Relaxed structures from a DFT study of these cases:
- an In vacancy with added H near the interface of amorphous Al2O3 on amorphous In3GaZn2O8
- an In vacancy near the interface of amorphous Al2O3 on amorphous In3GaZn2O8

They can include metastable forms and reference structures, such as a clean host or a free molecule. Learned potentials proposed many of the starting structures, and made any amorphous part.

A periodic cell (Al52Ga10In29O158Zn20, charge -2, net moment 1 μB), relaxed in r2SCAN:
269
Lattice="11 0 0 0 11 0 0 0 26.1985" pbc="T T T"
O 7.513 9.431 0.246
O 0.371 10.117 0.181
In 8.31 3.485 0.295
In 2.535 3.758 0.601
O 5.575 7.099 0.614
Zn 6.871 0.182 0.842
Zn 3.543 0.386 0.768
O 9.247 5.179 0.988
O 5.937 3.153 1.146
Ga 5.736 5.208 1.058
In 3.492 7.45 1.088
In 9.369 9.121 1.135
O 1.334 7.755 1.165
O 3.85 5.21 1.409
In 0.106 6.044 1.439
Zn 0.032 2.493 1.566
O 9.164 2.273 1.724
O 3.27 9.706 1.719
O 3.277 2.073 1.903
Zn 1.33 9.736 1.946
O 1.022 4.033 2.264
O 5.83 0.122 2.466
O 0.85 0.856 2.54
O 9.405 7.495 2.456
O 8.828 10.55 2.583
Zn 8.458 5.698 2.695
In 5.315 2.137 2.833
O 6.527 5.614 2.764
O 3.935 7.291 3.145
Zn 4.125 5.214 3.412
Ga 10.329 0.149 3.473
Ga 2.328 1.588 3.467
Zn 8.849 2.754 3.552
O 0.556 6.553 3.629
O 0.224 9.485 3.612
In 4.29 9.505 3.557
O 7.143 1.988 3.971
O 9.436 4.528 4.035
O 4.719 3.57 4.215
Ga 10.151 7.751 4.17
O 6.162 8.938 4.177
In 7.264 10.724 4.215
O 3.569 0.439 4.267
In 0.65 4.474 4.334
Zn 2.308 7.169 4.277
O 9.99 1.495 4.621
In 6.434 6.906 4.59
O 2.664 5.342 4.821
O 1.769 2.634 4.868
O 8.523 7.16 5.083
O 2.953 8.763 5.195
Zn 1.166 9.509 5.366
In 6.332 2.905 5.686
O 6.843 5.022 5.718
O 8.79 10.159 5.671
O 10.825 8.153 5.908
O 6.342 0.52 6.027
Zn 4.301 0.553 6.077
In 8.958 5.035 6.099
In 3.193 3.995 6.226
O 0.115 4.91 6.318
O 5.216 7.034 6.311
In 9.166 1.045 6.534
Zn 1.25 1.632 6.507
O 4.513 2.429 6.618
O 8.175 2.985 6.776
O 1.237 10.705 6.824
In 8.84 8.453 6.998
Zn 0.386 6.643 7.09
In 3.887 8.331 7.135
Zn 5.895 5.568 7.378
O 10.672 1.975 7.495
O 4.291 10.354 7.618
O 2.149 2.924 7.71
O 9.381 6.468 7.685
O 1.788 7.845 7.858
O 4.219 4.811 8.099
In 6.433 10.804 8.071
Ga 0.961 9.561 8.216
O 7.204 8.805 8.287
O 8.395 0.595 8.466
In 4.041 2.689 8.735
O 10.212 9.21 8.774
O 5.99 1.836 8.878
In 7.833 2.841 8.911
O 6.902 4.872 8.931
In 0.402 3.051 9.046
Zn 8.643 5.71 9.324
O 4.23 8.116 9.269
O 9.535 3.945 9.729
Zn 2.445 7.545 9.804
O 1.763 9.803 9.854
In 3.89 10.203 9.949
O 3.243 1.224 10.009
In 5.007 5.352 10.19
O 5.962 10.466 10.172
In 9.262 0.138 10.312
Ga 10.281 8.147 10.341
O 10.828 1.465 10.445
O 1.823 3.714 10.369
In 6.651 8.425 10.404
O 0.701 7.022 10.538
O 8.701 7.245 10.504
Zn 1.5 0.565 10.732
O 4.694 3.361 10.725
Zn 6.001 1.606 10.91
O 8.007 1.781 10.915
O 3.239 6.241 10.961
O 6.207 6.592 11.254
Ga 3.089 2.82 11.563
In 1.453 5.34 11.64
O 10.038 9.557 11.584
In 9.428 3.048 11.847
O 3.727 9.81 12.032
Zn 7.957 6.349 12.153
O 2.071 1.494 12.342
O 6.841 9.126 12.393
O 10.915 4.349 12.602
O 8.053 4.49 12.579
O 5.236 1.384 12.665
O 2.954 4.303 12.767
Zn 5.438 10.424 12.785
O 10.002 1.473 13.279
Ga 9.972 8.857 13.334
In 2.574 9.092 13.519
Ga 0.832 1.32 13.637
O 8.738 7.467 13.587
O 0.637 8.07 13.768
Zn 4.075 5.412 13.86
Ga 5.729 2.289 14.148
O 5.654 4.147 14.114
O 3.494 7.289 14.054
Al 7.548 4.246 14.247
Al 0.079 4.195 14.342
In 7.08 8.52 14.416
O 1.286 10.712 14.368
O 7.574 2.464 14.507
O 6.146 10.359 14.65
O 0.874 2.713 14.814
O 9.428 9.909 14.787
O 1.236 5.384 14.867
O 9.474 4.471 15.05
In 9.045 1.101 15.164
Al 0.801 7.039 15.216
O 7.304 5.65 15.403
O 3.085 9.333 15.636
O 5.144 1.628 15.837
O 4.019 5.722 15.947
Al 3.687 7.609 15.877
O 5.638 7.638 15.876
Al 8.973 5.907 16.006
O 10.194 7.21 15.984
Al 1.761 10.417 16.073
Al 6.012 0.086 16.201
Al 9.707 8.94 16.291
O 2.851 3.427 16.416
Al 5.746 5.79 16.363
Al 2.312 5.15 16.484
O 1.979 7.051 16.507
Al 1.183 2.545 16.596
O 8.029 8.5 16.582
O 7.7 0.401 16.716
O 10.276 1.938 16.737
O 1.973 0.977 16.823
Al 4.428 2.868 16.93
O 0.275 9.651 16.88
O 0.455 4.178 17.148
O 5.681 4.129 17.227
Al 9.719 3.492 17.442
Al 6.49 8.275 17.419
O 5.454 9.871 17.367
O 8.847 5.093 17.587
O 7.969 2.828 17.865
O 6.595 6.376 17.941
O 3.979 7.737 17.88
Al 7.207 4.407 18.111
Al 7.859 1.155 18.302
O 2.462 5.243 18.325
O 2.579 10.176 18.276
O 4.165 1.918 18.398
Al 4.097 9.388 18.358
Al 0.815 9.558 18.616
Al 2.502 1.024 18.652
O 1.363 2.459 18.742
Al 2.652 6.921 18.736
Al 1.059 4.319 18.984
O 1.281 7.944 19.145
O 6.442 0.557 19.204
O 6.783 8.545 19.204
O 10.111 9.038 19.236
O 9.264 0.801 19.343
O 10.107 3.407 19.267
Al 10.826 1.778 19.515
O 10.995 5.679 19.509
O 0.723 0.127 19.551
Al 7.168 6.814 19.635
Al 5.014 1.504 19.919
O 7.433 4.701 19.877
Al 10.631 7.39 19.885
Al 9.371 4.994 19.969
O 8.872 6.777 20.018
O 4.515 9.365 20.157
Al 9.447 10.285 20.249
Al 6.357 9.97 20.288
O 3.305 0.854 20.397
O 3.388 6.763 20.407
O 1.845 4.221 20.799
O 5.891 6.394 20.831
O 5.826 2.828 20.91
O 7.946 10.148 21.09
Al 4.755 7.746 21.215
O 0.409 1.851 21.259
Al 6.069 4.647 21.258
Al 0.916 0.141 21.421
O 5.521 0.351 21.42
Al 2.904 5.468 21.485
Al 3.754 10.467 21.485
O 0.082 7.423 21.617
O 2.05 9.794 21.564
O 9.698 4.667 21.713
O 10.379 10.359 21.735
Al 1.367 3.059 22.027
O 6.118 8.734 21.964
O 4.315 4.574 22.147
Al 6.374 1.717 22.23
Al 1.662 8.107 22.356
Al 0.097 5.739 22.502
O 3.591 8.197 22.554
O 8.074 2.116 22.688
O 1.881 6.263 22.682
Al 7.529 9.452 22.65
O 7.104 4.755 22.794
Al 8.665 3.851 22.885
O 2.753 2.376 22.959
O 0.653 4.031 23.257
O 3.916 10.857 23.323
Al 10.449 9.958 23.433
O 0.963 0.382 23.456
Al 4.093 3.414 23.482
O 8.973 8.833 23.475
O 5.534 2.368 23.664
O 6.999 10.918 23.651
Al 2.6 0.856 23.874
O 0.726 8.754 23.862
O 10.154 5.957 23.984
O 4.981 6.348 24.109
Al 8.292 1.152 24.217
Al 6.536 5.681 24.222
Al 4.098 7.809 24.181
Al 5.34 10.701 24.371
O 9.25 3.536 24.534
Al 9.289 7.356 24.474
O 9.761 0.255 24.558
O 7.564 7.034 24.814
O 5.337 8.998 24.812
Al 10.957 4.097 24.862
Al 0.452 0.694 25.339
O 3.978 3.393 25.267
O 2.789 8.005 25.336
O 2.286 0.778 25.565
O 7.415 1.728 25.643
Al 5.644 2.567 25.588
O 6.57 4.532 25.567
Al 0.994 8.425 25.637
O 5.137 0.719 25.817
O 0.297 2.44 25.789
Al 6.534 8.134 25.805
O 10.216 7.84 25.883
O 1.034 5.013 25.956

A periodic cell (Al52Ga10In29O158Zn20, charge +2, net moment 1 μB), relaxed in r2SCAN:
269
Lattice="11 0 0 0 11 0 0 0 26.1985" pbc="T T T"
O 7.533 9.501 0.246
O 0.321 10.08 0.216
In 8.236 3.551 0.403
O 5.533 7.166 0.619
In 2.546 3.775 0.661
Zn 6.957 0.27 0.838
Zn 3.589 0.375 0.784
O 9.203 5.215 1.031
Ga 5.718 5.283 1.073
In 3.463 7.483 1.127
In 9.393 9.141 1.066
O 5.963 3.226 1.176
O 1.314 7.753 1.174
O 3.839 5.244 1.446
In 0.078 6.052 1.417
Zn 0.043 2.451 1.641
O 9.174 2.273 1.719
O 3.261 9.71 1.751
O 3.279 2.071 1.933
Zn 1.326 9.738 1.968
O 1.02 4.014 2.29
O 5.847 0.168 2.442
O 9.434 7.529 2.394
O 8.826 10.575 2.537
O 0.855 0.813 2.576
Zn 8.437 5.783 2.727
In 5.309 2.169 2.827
O 6.504 5.658 2.792
O 3.926 7.302 3.194
Zn 4.076 5.227 3.443
Ga 10.29 0.128 3.497
Ga 2.32 1.57 3.488
Zn 8.846 2.786 3.524
O 0.555 6.543 3.63
O 0.21 9.472 3.629
In 4.253 9.505 3.586
O 7.142 2.037 3.98
O 9.415 4.551 4.044
Ga 10.185 7.771 4.093
In 7.235 10.749 4.125
O 6.122 8.982 4.236
O 3.578 0.444 4.293
O 4.688 3.579 4.257
In 0.623 4.475 4.342
Zn 2.296 7.161 4.316
O 10.058 1.569 4.586
In 6.353 6.936 4.565
O 1.753 2.611 4.907
O 2.613 5.321 4.855
O 8.507 7.153 4.974
O 2.872 8.803 5.216
Zn 1.104 9.555 5.388
O 8.877 10.211 5.468
In 6.303 2.967 5.662
O 6.809 5.087 5.826
O 10.808 8.127 5.901
O 6.383 0.535 6.024
Zn 4.339 0.544 6.064
In 8.936 5.071 6.066
In 3.156 3.895 6.181
O 4.984 6.982 6.17
In 9.136 1.072 6.396
O 0.081 4.881 6.363
Zn 1.116 1.641 6.524
O 4.539 2.401 6.663
In 8.837 8.454 6.741
O 8.119 3.006 6.774
O 1.11 10.717 6.886
Zn 0.357 6.623 7.088
In 3.811 8.344 7.102
Zn 5.738 5.678 7.353
O 10.532 2.037 7.554
O 2.134 2.828 7.743
O 9.303 6.5 7.67
O 4.279 10.363 7.667
O 7.113 8.78 7.8
O 1.732 7.838 7.905
In 6.418 10.78 8.022
O 4.171 4.734 8.095
O 8.41 0.472 8.343
Ga 0.934 9.544 8.257
In 4.054 2.625 8.729
In 8.032 2.548 8.822
O 10.185 9.25 8.87
O 6.054 1.804 8.967
In 0.413 3.129 9.036
Zn 8.563 5.673 9.243
O 6.501 5.882 9.188
O 4.316 7.988 9.195
In 6.506 8.01 9.643
O 9.366 3.942 9.677
Zn 2.234 7.57 9.855
O 1.856 9.754 9.879
In 4.01 10.09 9.946
In 9.375 0.03 10.132
O 3.395 1.156 10.103
In 4.578 5.451 10.113
O 6.124 10.043 10.177
O 10.855 1.457 10.376
O 1.869 3.724 10.383
O 8.483 7.281 10.441
Ga 10.152 8.086 10.36
Zn 1.537 0.583 10.603
O 0.466 6.893 10.606
O 4.692 3.431 10.726
O 8.041 1.627 10.88
Zn 6.039 1.871 10.953
O 3.076 6.405 11.098
O 9.981 9.575 11.548
Ga 3.08 2.743 11.557
O 5.992 6.755 11.726
In 9.347 2.905 11.828
In 1.445 5.306 11.806
Zn 8.07 6.36 12.111
O 3.85 9.666 12.11
O 2.13 1.281 12.343
O 10.896 4.019 12.453
O 8.046 4.538 12.537
O 5.377 1.434 12.708
O 5.432 7.502 12.82
O 2.889 4.039 12.865
Zn 5.254 10.564 12.964
O 10.05 1.381 13.307
O 8.536 7.822 13.334
Ga 9.933 9.095 13.314
O 4.392 6.952 13.358
In 2.35 9.604 13.429
Ga 0.87 1.483 13.624
O 0.64 8.389 13.695
O 0.986 5.709 14.038
Zn 4.038 4.811 14.054
Ga 5.93 2.265 14.219
Al 0.04 4.256 14.176
Al 7.669 4.31 14.246
O 5.802 4.098 14.254
O 7.752 2.503 14.481
O 6.253 10.263 14.58
O 1.302 10.949 14.571
In 7.184 8.41 14.726
O 0.933 2.883 14.787
O 9.408 9.948 14.871
O 9.477 4.571 14.963
Al 0.74 7.134 14.957
In 9.178 1.132 15.223
O 7.363 5.854 15.309
O 3.059 9.223 15.444
O 5.242 1.573 15.835
O 4.052 5.831 15.815
O 10.18 7.295 15.816
Al 9.029 5.955 16.002
O 5.608 7.689 15.973
Al 3.667 7.648 16.101
Al 6.106 0.036 16.202
O 1.951 6.921 16.191
Al 1.888 10.465 16.223
Al 5.803 5.827 16.338
O 2.994 3.532 16.353
Al 9.776 8.995 16.361
Al 1.272 2.642 16.558
O 7.77 0.407 16.709
O 10.399 2.046 16.726
Al 2.355 5.179 16.658
O 8.086 8.507 16.691
O 2.102 1.102 16.826
Al 4.527 2.861 16.926
O 0.344 9.679 16.902
O 0.615 4.348 17.004
O 5.758 4.172 17.149
Al 9.785 3.553 17.442
O 5.471 9.844 17.352
O 8.877 5.122 17.527
Al 6.536 8.27 17.543
O 8.035 2.855 17.848
O 6.609 6.405 17.948
O 3.864 7.775 17.924
Al 7.25 4.425 18.127
O 2.628 10.2 18.097
Al 7.896 1.182 18.318
O 4.246 2.002 18.416
O 2.535 5.338 18.416
Al 4.136 9.436 18.434
Al 2.557 1.119 18.673
O 1.436 2.586 18.707
Al 0.852 9.619 18.651
Al 2.701 6.961 19.008
Al 1.109 4.39 19.087
O 6.473 0.566 19.17
O 10.213 3.492 19.205
O 1.331 8.012 19.17
O 10.148 9.105 19.226
O 9.341 0.846 19.308
O 6.789 8.547 19.275
O 0.025 5.77 19.431
O 0.852 0.22 19.494
Al 10.897 1.834 19.492
Al 7.192 6.798 19.709
O 7.488 4.765 19.864
Al 10.652 7.454 19.912
Al 5.088 1.549 19.961
Al 9.425 5.054 19.973
O 8.91 6.83 20.021
O 4.524 9.374 20.183
O 3.365 0.869 20.35
Al 9.455 10.34 20.256
Al 6.372 10 20.351
O 3.423 6.789 20.586
O 1.828 4.317 20.882
O 5.911 6.402 20.885
O 5.903 2.853 20.958
O 7.968 10.226 21.098
O 0.455 1.908 21.22
Al 0.955 0.201 21.45
O 5.556 0.392 21.399
Al 6.098 4.649 21.351
Al 4.819 7.767 21.369
O 2.073 9.84 21.53
Al 3.784 10.508 21.508
O 9.82 4.658 21.643
O 0.134 7.45 21.621
Al 2.917 5.5 21.67
O 10.419 10.404 21.705
O 6.162 8.811 21.989
Al 1.342 3.106 22.084
O 4.336 4.578 22.217
Al 6.487 1.706 22.322
Al 1.681 8.176 22.406
Al 0.082 5.781 22.546
O 3.595 8.305 22.607
O 8.148 2.309 22.7
Al 7.542 9.599 22.7
O 7.157 4.87 22.838
O 1.857 6.315 22.816
O 2.735 2.418 22.995
Al 8.793 4.111 22.989
O 0.613 4.054 23.332
O 3.959 10.938 23.308
O 0.987 0.433 23.408
Al 10.444 10.031 23.424
Al 4.106 3.406 23.531
O 8.972 8.924 23.487
O 7.002 0.107 23.587
O 5.558 2.407 23.697
O 9.783 5.904 23.778
Al 2.614 0.869 23.886
O 0.728 8.828 23.866
O 4.978 6.465 24.033
Al 6.516 5.78 24.245
Al 4.106 7.923 24.238
Al 8.515 1.523 24.279
Al 9.212 7.397 24.436
Al 5.383 10.823 24.381
O 9.813 0.345 24.567
O 9.317 3.375 24.612
O 5.343 9.115 24.837
O 7.513 7.136 24.853
Al 0.049 3.856 24.972
O 3.967 3.404 25.31
Al 0.496 0.621 25.387
O 2.779 8.046 25.366
O 2.312 0.618 25.559
Al 5.654 2.611 25.612
O 6.544 4.618 25.582
Al 0.987 8.419 25.635
O 7.431 1.81 25.672
O 10.238 7.774 25.81
Al 6.51 8.23 25.846
O 5.155 0.792 25.851
O 0.434 2.345 25.877
O 0.986 4.97 25.972

A periodic cell (Al52Ga10In29O158Zn20, charge -1), relaxed in r2SCAN:
269
Lattice="11 0 0 0 11 0 0 0 26.1985" pbc="T T T"
O 0.368 10.119 0.206
In 8.296 3.516 0.323
O 7.531 9.461 0.252
In 2.545 3.768 0.62
O 5.57 7.13 0.615
Zn 3.566 0.381 0.783
Zn 6.905 0.209 0.86
O 9.24 5.2 1.007
Ga 5.737 5.24 1.059
In 3.493 7.468 1.11
In 9.384 9.137 1.128
O 5.956 3.181 1.151
O 1.337 7.761 1.18
O 3.854 5.227 1.416
In 0.099 6.059 1.44
Zn 0.037 2.496 1.595
O 9.17 2.285 1.725
O 3.27 9.708 1.741
O 3.279 2.076 1.915
Zn 1.333 9.744 1.969
O 1.028 4.037 2.28
O 5.824 0.132 2.467
O 0.85 0.857 2.55
O 9.399 7.52 2.457
O 8.82 10.568 2.577
Zn 8.449 5.731 2.707
In 5.319 2.149 2.821
O 6.518 5.633 2.77
O 3.93 7.293 3.171
Zn 4.111 5.214 3.418
Ga 10.319 0.159 3.472
Ga 2.322 1.596 3.48
Zn 8.84 2.769 3.549
O 0.537 6.561 3.638
O 0.214 9.495 3.63
In 4.268 9.504 3.587
O 7.142 1.996 3.969
O 9.42 4.542 4.037
O 4.704 3.564 4.213
Ga 10.14 7.768 4.17
O 6.137 8.945 4.211
In 7.243 10.73 4.203
O 3.528 0.423 4.287
In 0.629 4.48 4.338
Zn 2.288 7.17 4.282
O 10.008 1.52 4.614
In 6.402 6.908 4.592
O 2.646 5.341 4.82
O 1.756 2.633 4.893
O 8.501 7.167 5.075
O 2.915 8.758 5.22
Zn 1.14 9.53 5.388
O 8.777 10.176 5.647
In 6.301 2.907 5.67
O 6.816 5.03 5.724
O 10.8 8.164 5.923
O 6.297 0.525 6.008
Zn 4.269 0.555 6.083
In 8.935 5.042 6.093
In 3.153 3.992 6.225
O 0.093 4.914 6.322
O 5.165 7.006 6.311
In 9.166 1.068 6.498
Zn 1.212 1.648 6.54
O 4.48 2.438 6.624
O 8.152 2.988 6.744
O 1.193 10.716 6.861
In 8.809 8.454 6.963
Zn 0.351 6.643 7.097
In 3.849 8.31 7.14
Zn 5.854 5.556 7.38
O 10.641 2.005 7.528
O 4.269 10.332 7.615
O 2.106 2.943 7.731
O 9.35 6.475 7.684
O 1.746 7.835 7.895
In 6.4 10.786 8.039
O 4.173 4.811 8.119
O 7.167 8.789 8.245
Ga 0.94 9.556 8.246
O 8.347 0.596 8.386
In 4.003 2.677 8.732
O 10.175 9.24 8.798
O 5.947 1.806 8.868
In 7.785 2.824 8.865
O 6.846 4.849 8.915
In 0.376 3.098 9.101
Zn 8.593 5.685 9.3
O 4.194 8.088 9.275
O 9.455 3.914 9.687
Zn 2.39 7.503 9.834
O 3.218 1.171 9.942
O 1.747 9.771 9.892
In 3.88 10.176 9.932
In 9.277 0.089 10.165
In 4.894 5.34 10.196
O 5.964 10.417 10.174
Ga 10.231 8.129 10.348
In 6.579 8.363 10.338
O 10.81 1.434 10.407
O 1.832 3.791 10.385
O 8.635 7.243 10.467
O 0.637 7.001 10.582
Zn 1.49 0.577 10.697
O 4.666 3.318 10.73
Zn 5.958 1.588 10.88
O 7.964 1.683 10.863
O 3.171 6.255 11.016
O 6.174 6.538 11.214
O 9.946 9.574 11.538
Ga 3.034 2.883 11.573
In 9.315 2.927 11.814
In 1.415 5.376 11.841
O 3.805 9.823 12.046
Zn 7.933 6.339 12.118
O 2.093 1.482 12.301
O 10.9 4.018 12.419
O 6.699 8.98 12.419
O 8.059 4.496 12.578
O 5.309 1.333 12.682
O 2.998 4.263 12.831
Zn 5.5 10.418 12.79
O 10.035 1.441 13.327
Ga 9.956 8.964 13.299
O 8.73 7.542 13.505
In 2.623 9.154 13.545
Ga 0.875 1.384 13.632
O 0.652 8.297 13.724
Zn 4.108 5.405 13.87
O 3.579 7.305 14.034
O 5.68 4.135 14.135
O 0.93 5.627 14.053
Ga 5.764 2.283 14.155
Al 10.995 4.175 14.159
Al 7.566 4.251 14.246
O 1.41 10.822 14.406
O 7.608 2.463 14.49
In 7.069 8.455 14.459
O 6.198 10.341 14.649
O 0.954 2.833 14.768
O 9.439 9.947 14.794
O 9.476 4.462 15.034
Al 0.755 7.047 14.985
In 9.086 1.115 15.186
O 7.331 5.699 15.366
O 3.059 9.282 15.669
O 5.191 1.611 15.841
O 10.208 7.234 15.874
Al 3.668 7.566 15.869
O 5.651 7.645 15.92
O 4.076 5.716 15.978
Al 9.007 5.927 15.97
Al 1.8 10.453 16.11
Al 6.063 0.075 16.209
O 1.93 6.833 16.251
Al 9.751 8.952 16.263
O 2.935 3.45 16.428
Al 5.8 5.806 16.382
Al 1.244 2.6 16.542
O 8.073 8.499 16.579
O 7.743 0.414 16.728
O 10.365 2.014 16.703
Al 2.429 5.137 16.67
O 2.013 1.031 16.832
Al 4.509 2.862 16.936
O 0.299 9.676 16.885
O 0.591 4.277 17.081
O 5.756 4.133 17.221
Al 9.792 3.552 17.404
Al 6.549 8.286 17.439
O 5.481 9.858 17.369
O 8.896 5.13 17.552
O 8.049 2.854 17.85
O 3.881 7.732 17.867
O 6.634 6.39 17.956
Al 7.274 4.422 18.118
O 2.606 10.211 18.249
Al 7.897 1.187 18.31
Al 4.105 9.384 18.347
O 4.214 1.945 18.409
O 2.533 5.281 18.443
Al 0.842 9.591 18.622
Al 2.538 1.066 18.66
O 1.418 2.518 18.758
Al 2.702 6.943 18.913
Al 1.088 4.346 19.04
O 1.314 7.971 19.139
O 6.476 0.58 19.194
O 10.19 3.465 19.222
O 6.821 8.556 19.215
O 9.311 0.842 19.339
O 10.148 9.072 19.253
O 0.769 0.168 19.544
Al 10.875 1.815 19.507
O 0.028 5.724 19.494
Al 7.204 6.825 19.659
Al 5.052 1.521 19.935
O 7.488 4.72 19.88
Al 10.66 7.426 19.902
Al 9.418 5.025 19.985
O 8.908 6.803 20.041
O 4.539 9.362 20.151
Al 6.382 9.99 20.286
Al 9.474 10.325 20.252
O 3.339 0.87 20.395
O 3.422 6.786 20.524
O 5.922 6.404 20.846
O 5.871 2.841 20.93
O 1.845 4.276 20.863
O 7.97 10.188 21.085
O 0.431 1.883 21.256
Al 6.109 4.654 21.284
Al 4.808 7.768 21.283
Al 0.944 0.171 21.425
O 5.552 0.363 21.409
Al 3.779 10.479 21.487
Al 2.929 5.482 21.592
O 0.144 7.433 21.621
O 2.07 9.817 21.56
O 9.76 4.659 21.705
O 10.405 10.389 21.734
O 6.161 8.764 21.974
Al 1.372 3.078 22.062
O 4.35 4.574 22.184
Al 6.422 1.713 22.254
Al 1.693 8.141 22.391
Al 0.123 5.761 22.54
O 3.62 8.262 22.585
O 8.113 2.166 22.694
Al 7.56 9.51 22.657
O 7.148 4.793 22.811
O 1.906 6.297 22.771
Al 8.717 3.902 22.913
O 2.763 2.389 22.976
O 0.669 4.047 23.301
O 3.95 10.892 23.318
Al 10.471 9.996 23.436
O 0.981 0.405 23.451
Al 4.117 3.404 23.502
O 8.993 8.879 23.481
O 7.024 10.987 23.637
O 5.56 2.371 23.678
Al 2.619 0.859 23.88
O 10.074 5.972 23.938
O 0.743 8.789 23.877
O 5.004 6.4 24.081
Al 8.346 1.233 24.237
Al 6.552 5.723 24.228
Al 4.116 7.856 24.212
Al 5.368 10.747 24.378
Al 9.283 7.391 24.471
O 9.79 0.288 24.573
O 9.284 3.492 24.563
O 7.565 7.08 24.828
O 5.354 9.046 24.826
Al 10.995 4.02 24.911
O 3.99 3.396 25.283
Al 0.481 0.681 25.363
O 2.799 8.03 25.357
O 2.31 0.73 25.568
Al 5.657 2.577 25.602
O 6.576 4.572 25.573
O 7.428 1.754 25.66
Al 1.003 8.436 25.65
O 5.154 0.743 25.836
O 0.36 2.422 25.823
Al 6.541 8.171 25.821
O 10.232 7.839 25.881
O 1.025 5.011 25.973
